Relaxed surfaces of NaLiGe (R-3m)

Miller indices refer to the conventional cell with roughly a = 4.6 Å, c = 21.4 Å. A slab's termination, or an adsorbate's site, needn't be the most stable one. Unless it was free, the lattice is the bulk crystal's, which may come from another functional.

A (1 0 -1 10) slab (12 Ge, 12 Li and 12 Na atoms), relaxed in r2SCAN+rVV10 with the first 16 atoms held:
36
Lattice="4.5911 0 0 0 14.9637 0 0 0 27.4533" pbc="T T F"
Li 0 11.354 11.792
Ge 2.296 12.87 11.753
Ge 0 8.248 12.008
Li 2.296 9.764 11.969
Na 2.296 6.41 12.66
Na 2.296 3.266 12.948
Ge 0 1.428 13.599
Li 2.296 14.875 13.638
Li 0 13.286 13.815
Ge 2.296 11.769 13.854
Na 0 9.931 14.505
Na 0 6.788 14.794
Ge 2.296 4.95 15.445
Li 0 3.433 15.484
Ge 0 0.327 15.7
Li 2.296 1.844 15.661
Na 0 7.821 7.369
Ge 2.296 6.021 8.016
Li 0 4.616 8.149
Na 2.296 11.219 9.237
Ge 0 9.38 9.915
Ge 2.296 4.734 10.01
Li 2.296 7.894 9.991
Li 0 6.336 10.118
Na 0 3.06 10.907
Na 0 14.604 11.023
Na 2.296 13.557 16.43
Na 2.296 10.137 16.546
Li 2.296 6.862 17.335
Ge 0 8.464 17.444
Ge 2.296 3.818 17.539
Li 0 5.303 17.462
Na 0 1.979 18.216
Li 2.296 8.581 19.305
Ge 0 7.177 19.438
Na 2.296 5.377 20.084

A (10-12) slab (18 Ge, 18 Li and 18 Na atoms), relaxed in r2SCAN+rVV10:
54
Lattice="4.5911 0 0 0 22.307 0 0 0 27.5216" pbc="T T F"
Li 0 6.841 7.511
Na 0 3.76 8.281
Ge 2.296 7.994 8.254
Na 0 9.764 8.832
Li 2.296 0.019 8.873
Ge 2.296 5.731 8.964
Na 2.296 19.196 9.568
Ge 0 1.138 9.667
Li 0 6.867 10.114
Li 0 15.483 10.179
Ge 0 21.155 10.305
Na 2.296 2.921 10.365
Li 2.296 8.332 10.997
Ge 2.296 16.61 11.023
Na 0 12.458 11.108
Li 2.296 22.251 11.485
Ge 2.296 14.303 11.603
Na 0 18.376 11.72
Ge 0 9.505 11.933
Na 2.296 5.456 12.087
Li 0 1.346 12.377
Ge 0 7.282 12.812
Li 0 15.456 12.823
Na 2.296 11.26 12.868
Ge 2.296 2.52 13.324
Na 0 20.819 13.51
Li 2.296 16.804 13.736
Li 2.296 8.338 13.786
Na 0 4.323 14.012
Ge 2.296 0.314 14.198
Li 0 9.686 14.698
Na 2.296 13.882 14.653
Ge 0 17.86 14.709
Li 0 1.489 15.145
Na 2.296 19.686 15.435
Ge 0 15.637 15.588
Na 0 6.766 15.802
Ge 2.296 10.838 15.918
Li 2.296 2.891 16.037
Na 0 12.684 16.413
Ge 2.296 8.531 16.498
Li 2.296 16.81 16.525
Ge 0 3.986 17.217
Na 2.296 22.221 17.156
Li 0 9.659 17.342
Li 0 18.275 17.407
Ge 0 1.697 17.855
Na 2.296 5.946 17.953
Li 2.296 2.816 18.648
Ge 2.296 19.411 18.557
Na 0 15.378 18.69
Na 0 21.382 19.241
Ge 2.296 17.148 19.268
Li 0 18.301 20.011

A (22-43) slab (20 Ge, 20 Li and 20 Na atoms), relaxed in r2SCAN+rVV10 with the first 24 atoms held:
60
Lattice="7.9519 0 0 1.3253 14.0827 0 0 0 25.8646" pbc="T T F"
Na 6.627 10.753 10.807
Ge 1.325 12.164 11.04
Li 3.976 12.893 11.161
Li 6.627 13.776 11.307
Ge 7.952 0.422 11.427
Na 2.651 1.833 11.66
Na 7.952 3.525 11.94
Ge 2.651 4.936 12.173
Li 5.301 5.664 12.293
Li 7.952 6.547 12.439
Ge 2.651 7.276 12.559
Na 5.301 8.687 12.793
Na 2.651 10.379 13.072
Ge 5.301 11.79 13.305
Li 7.952 12.519 13.426
Li 2.651 13.402 13.571
Ge 3.976 0.048 13.692
Na 6.627 1.459 13.925
Na 3.976 3.151 14.204
Ge 6.627 4.562 14.438
Li 1.325 5.29 14.558
Li 3.976 6.173 14.704
Ge 6.627 6.902 14.824
Na 1.325 8.313 15.057
Ge 2.641 5.905 7.648
Na 0.548 3.945 7.745
Li 5.162 6.491 7.987
Li 8.273 7.243 8.069
Ge 2.86 8.155 8.071
Na 5.529 9.684 8.052
Na 2.529 11.056 8.423
Ge 5.134 12.567 8.764
Ge 4.014 0.777 9.126
Li 7.681 13.259 9.053
Li 1.498 0.062 9.226
Na 3.776 3.852 9.374
Na 6.408 2.301 9.702
Ge 6.669 5.284 9.823
Ge 6.633 7.7 10.145
Li 1.353 6.058 10.158
Li 3.996 6.928 10.273
Na 1.343 9.084 10.553
Na 6.609 9.982 15.312
Li 3.956 12.138 15.592
Ge 1.319 11.366 15.72
Li 6.599 13.008 15.707
Ge 9.235 13.782 16.042
Na 8.17 2.683 16.162
Na 2.85 1.132 16.491
Li 5.129 4.921 16.638
Ge 2.612 4.207 16.738
Li 8.223 5.807 16.812
Ge 2.818 6.499 17.101
Na 5.423 8.011 17.441
Na 2.423 9.382 17.813
Ge 5.092 10.911 17.793
Li 7.631 11.824 17.796
Li 2.79 12.575 17.878
Na 6.079 1.039 18.12
Ge 5.31 13.161 18.217
